Relaxed structures from a DFT study of these cases:
- Al on Ga's site with added H near the interface of amorphous SiO2 on amorphous InGaZnO4 (model 2)
- Al on Ga's site near the interface of amorphous SiO2 on amorphous InGaZnO4 (model 2)

They can include metastable forms and reference structures, such as a clean host or a free molecule. Learned potentials proposed many of the starting structures, and made any amorphous part.

A periodic cell (AlGa19HIn20O150Si35Zn20, charge +1), relaxed in r2SCAN:
246
Lattice="11 0 0 0 11 0 0 0 26.7144" pbc="T T T"
In 10.993 9.027 0.046
In 8.406 5.768 0.076
O 3.537 9.04 0.145
Zn 9.03 1.156 0.229
O 6.994 1.442 0.174
O 7.258 3.939 0.543
Zn 10.743 3.506 0.588
O 6.728 6.897 0.744
O 6.797 9.467 0.908
Zn 5.89 0.149 0.956
O 9.746 10.543 0.993
Ga 2.556 10.501 1.082
Zn 2.669 7.546 1.213
O 9.741 7.809 1.289
Zn 2.374 2.546 1.684
O 3.969 6.234 1.681
O 4.231 0.041 1.794
O 9.572 2.409 1.81
O 1.444 9.164 1.79
O 1.043 4.075 1.981
O 1.629 0.842 2.133
O 9.092 5.322 2.09
Zn 10.719 6.544 2.319
In 8.498 9.228 2.257
Zn 10.583 0.714 2.423
In 7.906 3.432 2.584
In 5.732 6.661 2.583
O 1.49 6.819 2.933
O 3.503 3.295 2.994
In 2.849 5.233 3.167
O 6.609 2.015 3.387
O 7.474 7.648 3.459
Ga 4.568 10.26 3.463
O 6.768 5.072 3.64
Ga 1.608 8.579 3.604
O 8.94 10.813 3.551
In 0.061 3.605 3.739
O 3.512 8.766 3.709
Ga 8.501 5.991 3.82
O 6.366 10.19 3.771
Zn 4.821 2.397 4.027
Zn 1.948 0.804 4.179
O 0.228 1.657 4.277
Ga 7.367 0.668 4.426
O 9.168 4.06 4.404
O 4.442 6.261 4.407
O 10.065 6.751 4.417
O 3.855 0.621 4.497
O 0.877 10.008 4.565
Zn 10.12 0.153 5.115
O 1.537 4.64 5.068
Zn 6.91 8.691 5.115
Ga 5.754 5.149 5.321
Ga 3.702 7.728 5.419
O 1.76 7.784 5.539
O 4.587 3.667 5.599
O 8.638 1.334 5.653
O 5.018 9.024 5.949
Ga 2.789 3.658 6.117
In 0.248 6.303 6.08
O 6.652 6.722 6.135
O 8.278 9.504 6.217
O 6.185 0.946 6.259
O 2.488 1.838 6.393
In 9.068 3.232 6.41
O 7.069 4.214 6.403
Ga 1.018 9.47 6.397
In 4.308 0.056 6.517
O 10.993 0.014 6.91
O 3.969 6.722 7.011
O 9.58 5.273 7.11
Zn 6.184 2.675 7.246
O 2.607 9.938 7.192
Zn 7.907 0.347 7.284
Ga 7.759 5.783 7.314
Ga 0.946 1.492 7.38
Zn 5.55 7.771 7.443
O 10.924 2.998 7.463
O 10.804 8.398 7.472
Al 9.035 8.819 7.62
O 2.75 4.228 7.868
O 8.062 2.252 8.132
O 1.036 6.157 8.173
O 8.294 7.378 8.318
Ga 2.952 6.065 8.354
O 4.575 0.264 8.646
Zn 0.028 4.524 8.652
H 5.362 9.781 8.799
O 8.496 10.057 8.809
Zn 3.303 2.734 8.899
O 5.341 3.02 8.964
O 5.627 8.839 8.992
O 1.792 1.345 9.092
O 7.191 5.247 9.063
Ga 0.658 7.827 9.195
In 2.805 10.168 9.223
O 2.573 7.815 9.514
Ga 8.64 2.708 9.797
O 4.18 5.798 9.771
Ga 8.737 6.201 9.806
Ga 5.645 4.639 9.882
O 0.709 9.706 10.003
Zn 9.921 10.594 10.02
O 10.035 1.532 10.121
O 9.519 4.423 10.136
O 10.318 7.206 10.256
In 5.202 1.283 10.43
In 7.168 8.97 10.37
Ga 0.762 1.985 10.518
O 3.669 2.673 10.842
O 1.072 3.813 10.78
O 7.382 2.165 11.073
Ga 3.689 7.144 11.08
O 3.461 10.708 11.14
O 7.905 7.125 11.191
O 6.145 10.616 11.328
O 8.84 9.777 11.557
Ga 2.743 3.972 11.669
O 5.887 4.738 11.714
O 5.325 7.883 11.796
Zn 10.593 4.663 11.902
In 1.559 10.139 11.937
O 0.903 1.133 12.128
O 3.002 5.739 12.22
In 9.671 7.935 12.316
O 2.733 8.314 12.282
In 7.678 0.457 12.432
Zn 6.911 3.396 12.638
In 4.456 9.649 12.723
O 10.826 6.294 12.823
In 6.664 6.408 12.756
Zn 1.498 7.068 13.191
O 6.181 1.83 13.446
O 2.552 3.472 13.425
O 0.317 9.037 13.405
O 8.054 4.752 13.505
O 10.318 3.494 13.589
O 9.035 0.776 13.845
O 8.145 7.577 13.832
In 0.92 2.141 13.919
O 2.42 10.494 13.914
O 5.581 10.486 14.202
In 3.454 5.105 14.283
O 5.258 6.26 14.392
Si 9.148 4.125 14.562
Si 1.124 9.858 14.613
Si 5.592 1.014 14.737
O 0.147 0.079 15.072
O 2.158 6.533 15.092
Si 9.504 0.014 15.16
O 4.138 1.588 15.182
O 8.923 9.529 15.291
O 8.284 3.047 15.412
Si 8.15 8.127 15.359
O 4.011 8.253 15.643
O 1.628 2.513 15.744
O 9.823 5.053 15.727
Si 5.286 7.256 15.713
O 6.589 8.165 15.801
O 1.414 8.916 15.878
O 6.565 1.196 16.032
Si 3.159 2.433 16.135
Si 2.519 7.766 16.108
O 3.868 4.007 16.163
O 9.139 0.803 16.507
Si 7.954 1.894 16.492
O 8.882 7.281 16.503
O 5.099 6.225 16.946
Si 9.383 5.863 17.072
Si 4.638 4.762 17.444
O 3.175 1.935 17.656
O 2.582 7.467 17.674
O 5.897 3.901 17.883
O 8.199 5.108 17.875
O 7.965 2.464 17.997
O 10.548 6.162 18.151
O 0.755 0.764 18.4
Si 7.389 3.87 18.521
O 3.615 4.857 18.66
Si 2.026 1.754 18.779
O 1.405 3.17 19.247
Si 2.574 7.9 19.238
O 9.877 9.758 19.252
O 2.99 9.439 19.476
Si 10.859 0.04 19.561
Si 10.844 6.532 19.713
O 1.113 7.522 19.786
O 2.904 1.069 19.957
O 7.388 3.904 20.128
O 3.631 7.032 20.078
Si 3.783 5.438 20.176
O 9.921 1.123 20.343
O 9.671 7.407 20.43
O 0.118 5.126 20.491
Si 2.561 10.601 20.535
Si 1.25 3.968 20.649
Si 9.286 8.975 20.597
O 0.963 10.511 20.636
O 5.247 5.209 20.737
O 2.643 4.707 21.043
O 7.694 9.04 20.954
Si 6.502 4.449 21.376
Si 9.389 0.578 21.785
O 0.97 2.84 21.772
O 9.817 9.965 21.829
O 7.767 0.531 21.883
O 3.19 10.493 21.99
Si 7.236 10.005 22.21
O 5.91 3.231 22.254
O 7.333 5.491 22.255
O 5.645 9.868 22.305
O 10.032 1.498 22.943
Si 4.408 10.608 23.02
Si 0.454 2.248 23.174
O 4.894 1.098 23.396
O 9.613 4.979 23.396
O 8.829 7.402 23.37
Si 8.26 5.882 23.517
Si 5.334 2.624 23.616
O 7.832 9.725 23.703
O 1.385 1.207 24.021
O 3.979 3.367 24.179
O 0.468 3.468 24.222
O 0.941 5.998 24.271
Si 8.872 8.672 24.375
O 3.903 9.912 24.379
Si 10.777 4.886 24.486
O 6.48 2.812 24.763
O 3.216 7.346 24.802
O 10.307 9.191 24.83
O 7.553 5.636 24.921
Si 2.056 6.367 25.383
Si 4.009 8.65 25.367
O 5.589 8.303 25.453
Si 1.216 1.259 25.645
Si 3.478 3.523 25.705
O 8.172 8.185 25.79
O 2.759 4.954 25.909
O 10.237 4.903 26.041
O 10.798 1.821 26.201
O 2.395 2.355 26.244
O 1.543 10.799 26.252
Si 6.379 2.901 26.38
Si 6.748 8.24 26.543
O 1.3 7.138 26.59
O 4.77 3.177 26.674

A periodic cell (AlGa19HIn20O150Si35Zn20, charge +1), relaxed in r2SCAN:
246
Lattice="11 0 0 0 11 0 0 0 26.7144" pbc="T T T"
In 8.318 5.694 0.027
O 1.302 6.998 0.047
In 10.997 9.107 0.086
Zn 8.971 1.135 0.236
O 6.965 1.386 0.172
O 3.553 9.101 0.171
O 7.223 3.896 0.546
Zn 10.67 3.439 0.571
O 6.694 6.867 0.707
O 6.845 9.445 0.919
Zn 5.887 0.091 0.996
O 9.747 10.575 1.032
Ga 2.552 10.56 1.133
Zn 2.741 7.645 1.284
O 9.844 7.843 1.325
Zn 2.324 2.625 1.69
Zn 0.006 6.32 1.675
O 3.967 6.27 1.716
O 4.237 0.053 1.842
O 9.501 2.393 1.777
O 1.476 9.184 1.817
O 0.948 4.169 1.917
O 9.13 5.356 2.029
O 1.632 0.902 2.145
In 8.559 9.223 2.283
Zn 10.569 0.77 2.447
In 7.922 3.475 2.62
In 5.761 6.656 2.577
O 3.423 3.358 3.032
O 1.391 6.796 2.983
In 2.868 5.33 3.258
O 6.614 2.057 3.422
O 7.487 7.667 3.402
Ga 4.552 10.255 3.51
O 6.822 5.111 3.625
Ga 1.554 8.555 3.645
O 8.93 10.825 3.591
Ga 8.634 6.073 3.742
O 3.492 8.759 3.733
In 0.145 3.673 3.777
O 6.361 10.202 3.808
Zn 4.796 2.428 3.998
O 0.193 1.698 4.217
Zn 1.944 0.855 4.263
O 9.246 4.161 4.386
O 4.477 6.295 4.427
O 3.881 0.651 4.514
Ga 7.356 0.699 4.46
O 0.918 10.034 4.602
O 9.865 6.992 4.739
Zn 10.163 0.177 5.117
O 1.56 4.689 5.101
Zn 6.809 8.627 5.072
Ga 5.787 5.165 5.306
H 9.136 8.256 5.364
Ga 3.7 7.753 5.469
O 4.601 3.675 5.597
O 1.764 7.793 5.555
O 8.663 1.335 5.694
O 8.623 8.965 5.895
O 5.047 9.034 5.969
Ga 2.792 3.647 6.14
In 0.24 6.347 6.181
O 6.618 6.747 6.156
O 6.225 0.97 6.272
O 2.382 1.833 6.276
In 9.082 3.298 6.398
O 7.094 4.248 6.365
In 4.329 0.103 6.535
Ga 1.095 9.495 6.465
O 0.017 0.004 6.896
O 3.933 6.724 7.038
Zn 6.133 2.771 7.243
O 9.569 5.299 7.191
O 2.71 9.891 7.245
Ga 7.762 5.83 7.314
Zn 7.904 0.589 7.399
Ga 0.914 1.507 7.412
O 10.918 3.042 7.417
Zn 5.544 7.74 7.516
O 10.867 8.369 7.496
Al 9.107 8.784 7.596
O 2.819 4.141 7.898
O 8.045 2.407 8.143
O 1.062 6.111 8.218
O 8.282 7.433 8.344
Ga 2.959 5.977 8.376
O 8.491 10.156 8.5
O 4.407 0.647 8.597
Zn 0.018 4.498 8.722
Zn 3.328 2.525 8.867
O 5.396 3.093 8.99
O 7.16 5.309 9.046
O 5.416 8.794 9.034
O 1.664 1.435 9.092
In 3.514 9.746 9.179
Ga 0.652 7.838 9.252
O 2.56 7.782 9.57
Ga 8.592 2.745 9.844
O 4.169 5.799 9.808
Ga 8.707 6.197 9.806
Ga 5.646 4.674 9.912
Zn 9.776 10.57 9.938
O 0.461 9.596 10.037
O 9.928 1.505 10.137
O 9.466 4.412 10.181
O 10.324 7.078 10.261
In 5.262 1.374 10.432
Ga 0.661 1.989 10.508
In 6.865 8.862 10.46
O 3.675 2.666 10.837
O 1.009 3.821 10.799
O 7.334 2.163 11.098
Ga 3.668 7.099 11.142
O 3.454 10.597 11.069
O 7.862 7.089 11.197
O 6.043 10.653 11.334
O 8.653 9.729 11.416
Ga 2.703 3.923 11.648
O 5.897 4.743 11.744
In 1.527 10.132 11.735
Zn 10.56 4.689 11.928
O 5.298 7.893 11.86
O 0.879 1.119 12.095
O 2.962 5.69 12.227
In 9.643 7.962 12.231
O 2.69 8.271 12.306
In 7.617 0.406 12.423
Zn 6.897 3.391 12.685
In 6.687 6.387 12.804
In 4.332 9.672 12.799
O 10.753 6.314 12.869
Zn 1.445 7.04 13.181
O 0.264 9.094 13.277
O 2.558 3.422 13.413
O 6.174 1.828 13.482
O 8.058 4.742 13.543
O 10.316 3.466 13.599
O 8.986 0.69 13.824
O 8.145 7.614 13.814
O 2.411 10.506 13.797
In 0.927 2.104 13.896
O 5.58 10.472 14.205
In 3.443 5.068 14.262
O 5.254 6.222 14.401
Si 1.108 9.86 14.477
Si 9.16 4.098 14.581
Si 5.597 0.992 14.76
O 0.154 0.077 15.007
O 2.15 6.492 15.075
Si 9.512 10.98 15.145
O 4.14 1.547 15.219
O 8.279 3.021 15.418
Si 8.15 8.111 15.356
O 8.963 9.491 15.354
O 4 8.239 15.593
O 1.624 2.483 15.734
Si 5.276 7.242 15.701
O 1.404 8.899 15.731
O 9.847 5.003 15.758
O 6.581 8.149 15.789
Si 2.498 7.761 16.042
O 6.58 1.15 16.05
Si 3.15 2.416 16.137
O 3.862 3.99 16.151
O 9.174 0.793 16.486
Si 7.968 1.859 16.492
O 8.841 7.217 16.49
O 5.067 6.23 16.948
Si 9.39 5.83 17.082
Si 4.64 4.748 17.422
O 2.531 7.511 17.62
O 3.164 1.948 17.669
O 5.916 3.895 17.829
O 8.236 5.064 17.917
O 7.966 2.42 18.002
O 10.55 6.18 18.155
O 0.744 0.782 18.415
Si 7.388 3.829 18.51
O 3.638 4.821 18.659
Si 2.018 1.768 18.79
Si 2.57 7.913 19.189
O 1.398 3.183 19.265
O 9.867 9.774 19.27
O 2.978 9.453 19.439
Si 10.854 0.053 19.574
Si 10.849 6.544 19.714
O 1.129 7.521 19.782
O 2.895 1.078 19.97
O 3.652 7.043 19.996
O 7.337 3.844 20.116
Si 3.791 5.452 20.153
O 9.92 1.133 20.367
O 9.688 7.422 20.447
O 0.11 5.14 20.502
Si 2.56 10.598 20.518
Si 9.295 8.986 20.616
O 0.962 10.512 20.64
Si 1.252 3.993 20.658
O 5.242 5.233 20.756
O 2.64 4.75 21.034
O 7.705 9.04 20.987
Si 6.492 4.439 21.364
Si 9.392 0.587 21.808
O 0.984 2.874 21.799
O 7.771 0.528 21.928
O 9.826 9.976 21.852
O 3.211 10.458 21.961
O 7.386 5.469 22.198
Si 7.253 9.996 22.249
O 5.893 3.246 22.274
O 5.664 9.839 22.355
O 10.035 1.52 22.958
Si 4.403 10.584 23.017
Si 0.461 2.263 23.187
O 4.877 1.081 23.38
O 9.645 4.978 23.402
O 8.846 7.387 23.369
Si 8.276 5.864 23.48
Si 5.32 2.605 23.618
O 7.862 9.711 23.739
O 1.38 1.201 24.027
O 3.961 3.333 24.194
O 0.486 3.47 24.257
O 0.952 6.005 24.364
Si 8.895 8.641 24.392
O 3.862 9.891 24.367
Si 10.786 4.886 24.512
O 6.458 2.775 24.774
O 7.523 5.593 24.857
O 3.188 7.345 24.933
O 10.33 9.155 24.859
Si 4.007 8.673 25.4
Si 2.068 6.317 25.492
O 5.592 8.345 25.465
Si 1.189 1.241 25.648
Si 3.47 3.468 25.721
O 8.185 8.126 25.794
O 2.786 4.907 25.957
O 10.214 4.904 26.061
O 10.757 1.785 26.18
O 2.361 2.333 26.257
O 1.525 10.79 26.278
Si 6.354 2.842 26.392
Si 6.762 8.233 26.544
O 4.747 3.102 26.695

A periodic cell (AlGa19HIn20O150Si35Zn20, charge +1), relaxed in r2SCAN:
246
Lattice="11 0 0 0 11 0 0 0 26.7144" pbc="T T T"
In 8.407 5.777 0.083
In 10.998 9.029 0.054
Zn 9.036 1.159 0.231
O 6.995 1.45 0.169
O 3.538 9.049 0.157
O 7.258 3.947 0.542
Zn 10.745 3.516 0.602
O 6.721 6.9 0.74
Zn 5.889 0.157 0.947
O 6.794 9.472 0.909
O 9.752 10.542 0.983
Ga 2.554 10.514 1.101
Zn 2.674 7.556 1.226
O 9.743 7.808 1.3
Zn 2.375 2.54 1.703
O 3.962 6.231 1.687
O 4.237 0.05 1.797
O 9.569 2.417 1.804
O 1.447 9.171 1.807
O 1.041 4.074 2.01
O 9.091 5.321 2.096
O 1.63 0.845 2.16
Zn 10.719 6.548 2.339
In 8.494 9.23 2.253
Zn 10.576 0.72 2.435
In 7.904 3.431 2.582
In 5.729 6.655 2.579
O 1.491 6.826 2.947
O 3.517 3.302 2.994
In 2.831 5.226 3.165
O 6.614 2.011 3.391
O 7.473 7.637 3.455
Ga 4.576 10.26 3.461
O 8.939 10.838 3.508
O 6.761 5.065 3.637
Ga 1.626 8.588 3.618
O 3.537 8.751 3.698
In 0.056 3.581 3.765
Ga 8.502 5.988 3.819
O 6.371 10.185 3.783
Zn 4.822 2.383 4.02
Zn 1.925 0.821 4.238
O 0.172 1.625 4.281
Ga 7.383 0.661 4.419
O 9.161 4.059 4.416
O 4.438 6.236 4.406
O 10.071 6.726 4.438
O 3.86 0.618 4.494
O 0.933 10.007 4.615
Zn 10.081 0.045 5.13
O 1.533 4.619 5.092
Zn 6.924 8.685 5.125
Ga 5.728 5.123 5.304
Ga 3.713 7.705 5.406
O 1.791 7.772 5.541
O 4.574 3.624 5.626
O 8.638 1.314 5.67
O 5.026 8.998 5.96
O 8.432 9.508 6.025
Ga 2.759 3.6 6.139
In 0.263 6.302 6.106
O 6.626 6.726 6.145
O 6.175 0.954 6.259
O 2.382 1.776 6.332
In 9.066 3.217 6.41
O 7.062 4.204 6.368
Ga 1.131 9.452 6.448
In 4.296 0.081 6.511
O 10.975 10.915 6.932
O 3.916 6.654 7.004
Zn 6.123 2.701 7.231
O 9.569 5.298 7.16
Ga 7.77 5.755 7.226
Zn 7.845 0.426 7.31
O 2.708 9.885 7.288
Ga 0.879 1.435 7.419
O 10.887 2.982 7.464
Zn 5.456 7.718 7.458
O 10.873 8.338 7.45
Al 9.208 9.034 7.487
O 2.787 4.092 7.913
O 8.028 2.306 8.14
O 1.063 6.09 8.19
O 8.362 7.541 8.173
Ga 2.954 5.931 8.361
H 7.493 7.907 8.4
O 4.444 0.63 8.611
Zn 0.066 4.458 8.717
O 8.472 10.141 8.663
Zn 3.309 2.458 8.845
O 5.434 3.126 8.986
O 7.151 5.473 8.99
O 5.526 8.732 9.023
O 1.649 1.361 9.099
Ga 0.633 7.799 9.216
In 3.584 9.713 9.182
O 2.553 7.778 9.572
Ga 8.595 2.642 9.829
O 4.173 5.81 9.796
Ga 5.665 4.714 9.871
Ga 8.716 6.087 9.857
O 0.363 9.484 10.129
Zn 9.734 10.548 10.062
O 9.945 1.467 10.204
O 9.428 4.333 10.19
O 10.293 6.995 10.189
In 5.32 1.422 10.405
Ga 0.682 1.948 10.521
In 6.829 8.919 10.597
O 3.669 2.633 10.81
O 1.011 3.793 10.783
O 7.339 2.129 11.12
O 3.439 10.52 11.074
Ga 3.653 7.09 11.15
O 7.866 7.093 11.168
O 5.997 10.695 11.384
Ga 2.713 3.896 11.633
O 8.609 9.726 11.556
O 5.967 4.755 11.69
In 1.523 10.079 11.733
Zn 10.566 4.635 11.932
O 5.295 7.901 11.893
O 0.914 1.083 12.109
O 2.985 5.656 12.221
In 9.66 7.95 12.21
O 2.692 8.234 12.343
In 7.555 0.405 12.537
Zn 6.937 3.399 12.662
O 10.769 6.298 12.811
In 6.706 6.38 12.806
In 4.306 9.676 12.853
Zn 1.444 7.014 13.213
O 0.269 9.069 13.297
O 2.569 3.393 13.399
O 6.167 1.896 13.533
O 8.086 4.736 13.537
O 10.343 3.466 13.616
O 9.008 0.743 13.846
O 8.174 7.584 13.807
O 2.42 10.484 13.817
In 0.94 2.079 13.902
O 5.631 10.516 14.192
In 3.442 5.037 14.266
O 5.261 6.188 14.387
Si 1.11 9.84 14.492
Si 9.18 4.101 14.592
Si 5.604 1.027 14.794
O 0.161 0.062 15.02
O 2.156 6.465 15.092
O 4.128 1.522 15.248
Si 9.515 10.995 15.156
Si 8.159 8.111 15.34
O 8.931 9.514 15.316
O 8.307 3.031 15.44
O 4.008 8.22 15.559
O 1.628 2.493 15.736
Si 5.282 7.218 15.68
O 1.408 8.875 15.74
O 9.857 5.032 15.752
O 6.584 8.132 15.751
Si 2.512 7.745 16.049
O 6.587 1.181 16.082
Si 3.148 2.412 16.159
O 3.877 3.976 16.159
O 9.178 0.792 16.508
Si 7.986 1.877 16.52
O 8.863 7.25 16.489
O 5.077 6.22 16.935
Si 9.394 5.853 17.081
Si 4.647 4.745 17.433
O 2.573 7.527 17.628
O 3.159 1.949 17.688
O 5.92 3.898 17.862
O 8.223 5.092 17.895
O 7.99 2.449 18.024
O 10.552 6.186 18.158
O 0.745 0.785 18.419
Si 7.401 3.858 18.529
O 3.629 4.839 18.654
Si 2.01 1.774 18.809
Si 2.58 7.928 19.202
O 1.392 3.193 19.266
O 9.861 9.781 19.265
O 2.994 9.464 19.462
Si 10.852 0.053 19.577
Si 10.852 6.558 19.718
O 1.128 7.54 19.766
O 2.885 1.088 19.99
O 3.648 7.048 20.015
O 7.373 3.896 20.135
Si 3.791 5.456 20.157
O 9.928 1.141 20.367
O 9.685 7.432 20.443
O 0.119 5.156 20.505
Si 2.557 10.607 20.541
Si 9.286 8.995 20.614
O 0.96 10.503 20.638
Si 1.251 3.999 20.665
O 5.251 5.238 20.734
O 2.647 4.746 21.037
O 7.694 9.056 20.974
Si 6.492 4.459 21.379
Si 9.393 0.596 21.808
O 0.979 2.874 21.794
O 9.82 9.983 21.846
O 7.771 0.547 21.907
O 3.191 10.481 21.992
Si 7.239 10.02 22.231
O 5.881 3.248 22.254
O 7.338 5.487 22.259
O 5.649 9.882 22.326
O 10.041 1.518 22.961
Si 4.402 10.616 23.029
Si 0.463 2.269 23.191
O 4.875 1.112 23.395
O 9.619 4.987 23.408
O 8.82 7.408 23.372
Si 8.261 5.885 23.522
Si 5.317 2.638 23.619
O 7.84 9.736 23.721
O 1.394 1.223 24.033
O 3.966 3.38 24.189
O 0.478 3.484 24.244
O 0.942 6.014 24.282
Si 8.876 8.672 24.383
O 3.895 9.926 24.39
Si 10.78 4.9 24.5
O 6.47 2.821 24.759
O 3.217 7.357 24.811
O 10.315 9.179 24.835
O 7.554 5.638 24.926
Si 2.057 6.38 25.395
Si 4.007 8.662 25.377
O 5.588 8.318 25.452
Si 1.22 1.269 25.657
Si 3.475 3.535 25.719
O 8.173 8.186 25.798
O 2.756 4.966 25.923
O 10.241 4.918 26.055
O 10.802 1.832 26.208
O 2.396 2.366 26.261
O 1.548 10.81 26.265
Si 6.379 2.91 26.378
Si 6.746 8.245 26.544
O 1.303 7.15 26.603
O 4.772 3.188 26.679

A periodic cell (AlGa19HIn20O150Si35Zn20, charge +1), relaxed in r2SCAN:
246
Lattice="11 0 0 0 11 0 0 0 26.7144" pbc="T T T"
In 0.01 9.023 0.042
In 8.411 5.772 0.068
Zn 9.037 1.15 0.223
O 6.995 1.441 0.174
O 3.534 9.047 0.163
O 7.26 3.94 0.533
Zn 10.745 3.514 0.597
O 6.716 6.889 0.719
O 6.796 9.463 0.896
Zn 5.893 0.147 0.959
O 9.766 10.534 0.968
Ga 2.556 10.512 1.116
Zn 2.672 7.558 1.237
O 9.757 7.794 1.277
Zn 2.38 2.542 1.7
O 3.966 6.231 1.687
O 4.241 0.042 1.811
O 9.574 2.405 1.796
O 1.447 9.179 1.837
O 1.039 4.066 2.008
O 9.096 5.312 2.076
O 1.643 0.846 2.179
In 8.502 9.21 2.219
Zn 10.732 6.531 2.32
Zn 10.585 0.714 2.418
In 7.91 3.427 2.566
In 5.74 6.642 2.565
O 1.502 6.829 2.939
O 3.51 3.297 3.008
In 2.838 5.231 3.169
O 6.619 2.015 3.391
O 7.484 7.628 3.415
Ga 4.573 10.261 3.479
O 8.91 10.833 3.462
O 6.775 5.061 3.624
Ga 1.625 8.579 3.641
O 3.523 8.768 3.749
In 0.065 3.543 3.76
Ga 8.514 5.984 3.801
O 6.368 10.184 3.788
Zn 4.829 2.384 4.022
Zn 1.934 0.843 4.267
O 0.155 1.58 4.278
Ga 7.383 0.663 4.41
O 9.167 4.042 4.39
O 4.449 6.241 4.41
O 10.093 6.711 4.4
O 3.869 0.616 4.523
O 0.876 9.979 4.685
O 1.542 4.628 5.062
Zn 6.946 8.667 5.093
Zn 10.041 10.936 5.074
Ga 5.766 5.143 5.303
Ga 3.762 7.703 5.446
O 1.816 7.735 5.55
O 4.612 3.64 5.611
O 8.678 1.275 5.658
O 5.067 9.011 5.978
O 8.516 9.381 5.966
Ga 2.806 3.657 6.106
In 0.262 6.269 6.08
O 6.651 6.741 6.103
O 6.209 0.969 6.265
O 2.377 1.842 6.254
In 9.034 3.235 6.382
O 7.073 4.238 6.386
In 4.354 0.045 6.527
Ga 1.157 9.361 6.456
O 0.05 0.053 6.976
O 9.561 5.314 7.11
O 3.987 6.705 7.051
Zn 6.129 2.738 7.246
Zn 7.858 0.465 7.308
Ga 7.757 5.825 7.289
O 2.684 9.914 7.272
Ga 0.977 1.632 7.425
O 10.867 3.059 7.436
O 10.858 8.382 7.448
Zn 5.599 7.753 7.499
Al 9.073 8.803 7.5
H 10.37 10.866 7.664
O 2.804 4.139 7.874
O 8.034 2.33 8.13
O 1.053 6.124 8.172
O 8.265 7.463 8.295
Ga 2.957 5.977 8.361
O 8.806 10.257 8.469
O 4.413 0.633 8.595
Zn 10.946 4.561 8.682
Zn 3.355 2.554 8.875
O 5.4 3.098 8.993
O 7.142 5.344 9.029
O 5.449 8.801 9.034
O 1.679 1.466 9.104
Ga 0.631 7.836 9.226
In 3.53 9.731 9.188
O 2.55 7.772 9.56
Ga 8.592 2.707 9.82
O 4.142 5.78 9.821
Ga 8.684 6.218 9.784
Ga 5.643 4.683 9.906
O 9.448 4.408 10.144
O 0.461 9.581 10.052
Zn 9.772 10.566 10.11
O 9.949 1.513 10.178
O 10.306 7.07 10.238
In 5.272 1.368 10.423
Ga 0.678 2.003 10.532
In 6.806 8.824 10.547
O 3.685 2.658 10.847
O 1.019 3.823 10.839
O 7.334 2.137 11.095
O 3.454 10.572 11.08
Ga 3.645 7.08 11.152
O 7.854 7.069 11.209
O 6.022 10.647 11.357
O 8.61 9.702 11.477
Ga 2.716 3.913 11.67
O 5.905 4.736 11.735
In 1.531 10.112 11.743
Zn 10.548 4.676 11.913
O 5.28 7.874 11.89
O 0.9 1.105 12.106
In 9.637 7.939 12.245
O 2.966 5.678 12.256
O 2.679 8.254 12.316
In 7.569 0.395 12.481
Zn 6.913 3.38 12.662
In 6.689 6.357 12.827
In 4.312 9.664 12.835
O 10.753 6.3 12.856
Zn 1.443 7.016 13.201
O 0.256 9.085 13.283
O 2.582 3.4 13.432
O 6.165 1.85 13.505
O 8.066 4.727 13.536
O 10.325 3.465 13.605
O 8.992 0.703 13.824
O 8.141 7.594 13.827
O 2.412 10.483 13.813
In 0.931 2.101 13.903
O 5.604 10.486 14.2
In 3.443 5.052 14.29
O 5.255 6.205 14.416
Si 1.099 9.846 14.486
Si 9.166 4.095 14.586
Si 5.596 1.002 14.779
O 0.151 0.069 15.012
O 2.146 6.478 15.094
Si 9.507 10.985 15.148
O 4.13 1.526 15.237
O 8.94 9.501 15.338
O 8.287 3.023 15.427
Si 8.145 8.111 15.364
O 3.996 8.229 15.587
O 1.622 2.478 15.745
Si 5.272 7.232 15.711
O 1.394 8.883 15.737
O 9.844 5.018 15.753
O 6.576 8.142 15.795
O 6.58 1.163 16.067
Si 2.496 7.754 16.055
Si 3.146 2.405 16.155
O 3.868 3.974 16.168
O 9.172 0.794 16.492
Si 7.972 1.868 16.508
O 8.852 7.235 16.499
O 5.06 6.223 16.958
Si 9.39 5.838 17.085
Si 4.637 4.742 17.442
O 2.542 7.523 17.634
O 3.16 1.937 17.684
O 5.913 3.895 17.859
O 8.223 5.076 17.904
O 7.974 2.434 18.014
O 10.55 6.173 18.159
O 0.742 0.777 18.419
Si 7.393 3.843 18.527
O 3.623 4.824 18.665
Si 2.011 1.765 18.804
Si 2.566 7.919 19.207
O 1.393 3.184 19.264
O 9.859 9.773 19.265
O 2.982 9.455 19.466
Si 10.848 0.048 19.577
Si 10.843 6.545 19.72
O 1.118 7.529 19.782
O 2.883 1.08 19.987
O 3.639 7.04 20.015
O 7.36 3.877 20.132
Si 3.784 5.449 20.164
O 9.92 1.133 20.367
O 9.673 7.421 20.439
O 0.111 5.142 20.506
Si 2.551 10.6 20.541
Si 9.279 8.986 20.611
O 0.954 10.502 20.643
Si 1.247 3.988 20.664
O 5.245 5.235 20.742
O 2.639 4.739 21.044
O 7.687 9.052 20.972
Si 6.489 4.45 21.376
Si 9.39 0.586 21.808
O 0.978 2.858 21.79
O 9.813 9.972 21.845
O 7.768 0.541 21.911
O 3.186 10.473 21.992
O 7.347 5.476 22.247
Si 7.235 10.014 22.23
O 5.879 3.243 22.258
O 5.644 9.876 22.333
O 10.043 1.504 22.963
Si 4.394 10.611 23.03
Si 0.466 2.256 23.189
O 4.865 1.108 23.394
O 9.628 4.982 23.398
O 8.824 7.4 23.362
Si 8.268 5.876 23.51
Si 5.314 2.631 23.619
O 7.839 9.727 23.719
O 1.397 1.212 24.035
O 3.966 3.377 24.193
O 0.484 3.475 24.238
O 0.948 6.008 24.284
Si 8.879 8.664 24.374
O 3.883 9.926 24.394
Si 10.787 4.892 24.493
O 6.467 2.806 24.761
O 3.216 7.354 24.816
O 10.318 9.17 24.826
O 7.559 5.627 24.913
Si 2.06 6.375 25.399
O 5.583 8.321 25.443
Si 4.002 8.663 25.379
Si 1.222 1.262 25.659
Si 3.476 3.53 25.722
O 8.174 8.175 25.787
O 2.757 4.961 25.93
O 10.246 4.91 26.046
O 10.804 1.827 26.204
O 2.397 2.36 26.264
O 1.55 10.806 26.278
Si 6.378 2.899 26.378
Si 6.744 8.238 26.529
O 1.307 7.149 26.606
O 4.772 3.181 26.683
